Relaxed crystal structures

BaSrHfSnO6 (F-43m), relaxed in r2SCAN+rVV10:
{"group": "F-43m", "cell": {"a": 8.22}, "sites": [["Ba", "4a", 0, 0, 0], ["Sr", "4b", 0.5, 0.5, 0.5], ["Hf", "4c", 0.25, 0.25, 0.25], ["Sn", "4d", 0.75, 0.75, 0.75], ["O", "24g", -0.0008, 0.25, 0.25]]}

Ba2SrWO6 (C2/m), relaxed in r2SCAN+rVV10:
{"group": "C2/m", "cell": {"a": 10.411, "b": 6.012, "c": 6.123, "beta": 125.09}, "sites": [["Ba", "4i", 0.2479, 0, 0.7417], ["Sr", "2a", 0, 0, 0], ["W", "2d", 0, 0.5, 0.5], ["O", "4i", 0.2809, 0, 0.2082], ["O", "8j", 0.0403, 0.2743, 0.3228]]}

Sr2Ta2O7 (Cmcm), relaxed in r2SCAN+rVV10:
{"group": "Cmcm", "cell": {"a": 3.953, "b": 27.186, "c": 5.687}, "sites": [["Sr", "4c", 0, 0.287, 0.25], ["Sr", "4c", 0, 0.5536, 0.25], ["Ta", "4c", 0, 0.1601, 0.25], ["Ta", "4c", 0, 0.945, 0.25], ["O", "4a", 0, 0, 0], ["O", "4c", 0, 0.453, 0.25], ["O", "4c", 0, 0.6496, 0.25], ["O", "8f", 0, 0.0995, 0.0085], ["O", "8f", 0, 0.2069, 0.0109]]}

BaSr2MgSi2O8 (P-3m1), relaxed in r2SCAN+rVV10:
{"group": "P-3m1", "cell": {"a": 5.47, "c": 6.999}, "sites": [["Ba", "1a", 0, 0, 0], ["Sr", "2d", "1/3", "2/3", 0.3392], ["Mg", "1b", 0, 0, 0.5], ["Si", "2d", "1/3", "2/3", 0.7713], ["O", "2d", "1/3", "2/3", 1.0001], ["O", "6i", 0.1746, 0.8254, 0.6772]]}

SrBe3O4 (P-62c), relaxed in r2SCAN+rVV10:
{"group": "P-62c", "cell": {"a": 4.583, "c": 8.899}, "sites": [["Sr", "2c", "1/3", "2/3", 0.25], ["Be", "2a", 0, 0, 0], ["Be", "4f", "1/3", "2/3", 0.5713], ["O", "2d", "2/3", "1/3", 0.25], ["O", "6g", 0.3342, 0, 0]]}

Sr2CaWO6 (I4/m), relaxed in r2SCAN+rVV10:
{"group": "I4/m", "cell": {"a": 5.73, "c": 8.337}, "sites": [["Sr", "4d", 0, 0.5, 0.25], ["Ca", "2a", 0, 0, 0], ["W", "2b", 0, 0, 0.5], ["O", "4e", 0, 0, 0.269], ["O", "8h", 0.2079, 0.3365, 0]]}

SrSnO3 (I4/mcm), relaxed in r2SCAN+rVV10:
{"group": "I4/mcm", "cell": {"a": 5.658, "c": 8.214}, "sites": [["Sr", "4b", 0, 0.5, 0.25], ["Sn", "4c", 0, 0, 0], ["O", "4a", 0, 0, 0.25], ["O", "8h", 0.1967, 0.6967, 0]]}

SrPbGeO4 (P212121), relaxed in r2SCAN+rVV10:
{"group": "P2_12_12_1", "cell": {"a": 5.968, "b": 7.264, "c": 9.936}, "sites": [["Sr", "4a", 0.0232, 0.2486, 0.2076], ["Pb", "4a", 0.0629, 0.4341, 0.5928], ["Ge", "4a", 0.0222, 0.9636, 0.5861], ["O", "4a", 0.0462, 0.5649, 0.0701], ["O", "4a", 0.109, 0.7366, 0.5478], ["O", "4a", 0.2149, 0.4909, 0.8085], ["O", "4a", 0.2518, 0.9442, 0.1757]]}

Sr2SiO4 (P21/c), relaxed in r2SCAN+rVV10:
{"group": "P2_1/c", "cell": {"a": 5.639, "b": 7.068, "c": 10.972, "beta": 117.92}, "sites": [["Sr", "4e", 0.0311, 0.0015, 0.303], ["Sr", "4e", 0.3149, 0.1567, 0.0776], ["Si", "4e", 0.3388, 0.7214, 0.081], ["O", "4e", 0.1541, 0.6774, 0.6417], ["O", "4e", 0.2385, 0.682, 0.428], ["O", "4e", 0.2937, 0.005, 0.5712], ["O", "4e", 0.3454, 0.2276, 0.8233]]}

SrSiO3 (C2/c), relaxed in r2SCAN+rVV10:
{"group": "C2/c", "cell": {"a": 12.282, "b": 7.115, "c": 10.871, "beta": 111.54}, "sites": [["Sr", "4c", 0.25, 0.25, 0], ["Sr", "8f", 0.0865, 0.2415, 0.4991], ["Si", "4e", 0, 0.8328, 0.25], ["Si", "8f", 0.1244, 0.4576, 0.2463], ["O", "4e", 0, 0.3675, 0.25], ["O", "8f", 0.0473, 0.0643, 0.8896], ["O", "8f", 0.1073, 0.3098, 0.7483], ["O", "8f", 0.1271, 0.4077, 0.1044], ["O", "8f", 0.2231, 0.4054, 0.3848]]}

Sr3Ga3TaSi2O14 (P321), relaxed in r2SCAN+rVV10:
{"group": "P321", "cell": {"a": 8.267, "c": 5.071}, "sites": [["Sr", "3e", 0.43, 0, 0], ["Ga", "3f", 0.7474, 0, 0.5], ["Ta", "1a", 0, 0, 0], ["Si", "2d", "1/3", "2/3", 0.5368], ["O", "2d", "1/3", "2/3", 0.2219], ["O", "6g", 0.0923, 0.2222, 0.2315], ["O", "6g", 0.1675, 0.6945, 0.6714]]}

Sr3Ge2B6O16 (P-1), relaxed in r2SCAN+rVV10:
{"group": "P-1", "cell": {"a": 4.987, "b": 7.294, "c": 8.463, "alpha": 76.36, "beta": 77.12, "gamma": 89.69}, "sites": [["Sr", "1a", 0, 0, 0], ["Sr", "2i", 0.0989, 0.593, 0.7575], ["Ge", "2i", 0.2973, 0.1847, 0.5524], ["B", "2i", 0.2736, 0.7404, 0.304], ["B", "2i", 0.4583, 0.314, 0.96], ["B", "2i", 0.4621, 0.0911, 0.2394], ["O", "2i", 0.0277, 0.3079, 0.6419], ["O", "2i", 0.1844, 0.3212, 0.9891], ["O", "2i", 0.2613, 0.1806, 0.3528], ["O", "2i", 0.2913, 0.961, 0.6892], ["O", "2i", 0.3376, 0.9335, 0.2012], ["O", "2i", 0.3784, 0.6066, 0.1992], ["O", "2i", 0.3873, 0.7034, 0.4551], ["O", "2i", 0.4077, 0.7685, 0.9158]]}
